Relaxed surfaces of CaSi (Pnma)

Miller indices refer to the conventional cell with roughly a = 8.4 Å, b = 3.9 Å, c = 5.8 Å. A slab's termination, or an adsorbate's site, needn't be the most stable one. Unless it was free, the lattice is the bulk crystal's, which may come from another functional.

A (101) slab (8 Ca and 8 Si atoms), relaxed in RPBE:
16
Lattice="3.9266 0 0 0 10.3358 0 0 0 24.0271" pbc="T T F"
Ca 0.982 6.881 7.692
Ca 0.982 2.399 8.624
Si 2.945 4.853 8.791
Si 0.982 9.57 9.214
Si 2.945 0.46 9.962
Si 0.982 5.11 10.279
Ca 2.945 7.577 10.63
Ca 2.945 3.125 11.673
Ca 0.982 10.245 12.354
Ca 0.982 5.794 13.397
Si 2.945 8.26 13.748
Si 0.982 2.575 14.065
Si 2.945 3.801 14.814
Si 0.982 8.517 15.237
Ca 2.945 0.635 15.403
Ca 2.945 6.49 16.335

A (101) slab with N added as an adsorbate (16 Ca, 1 N and 16 Si atoms), relaxed in RPBE with the first 18 atoms held:
33
Lattice="7.8532 0 0 0 10.3358 0 0 0 24.0271" pbc="T T F"
Ca 0.982 6.881 6.442
Ca 4.908 6.881 6.442
Ca 0.982 2.399 7.374
Ca 4.908 2.399 7.374
Si 2.945 4.853 7.541
Si 6.872 4.853 7.541
Si 0.982 9.57 7.964
Si 4.908 9.57 7.964
Si 2.945 0.46 8.712
Si 6.872 0.46 8.712
Si 0.982 5.11 9.029
Si 4.908 5.11 9.029
Ca 2.945 7.577 9.38
Ca 6.872 7.577 9.38
Ca 2.945 3.125 10.423
Ca 6.872 3.125 10.423
Ca 0.982 10.245 11.104
Ca 4.908 10.245 11.104
Ca 4.908 5.804 12.144
Ca 0.982 5.825 12.39
Si 2.976 8.288 12.447
Si 6.841 8.288 12.447
Si 4.908 2.523 12.747
Si 0.982 2.57 12.797
Si 2.987 3.728 13.579
Si 6.83 3.728 13.579
Si 0.982 8.508 13.985
Si 4.908 8.513 13.968
Ca 2.943 0.618 14.171
Ca 6.874 0.618 14.171
N 0.982 7.04 14.936
Ca 3.022 6.37 15.168
Ca 6.795 6.37 15.168
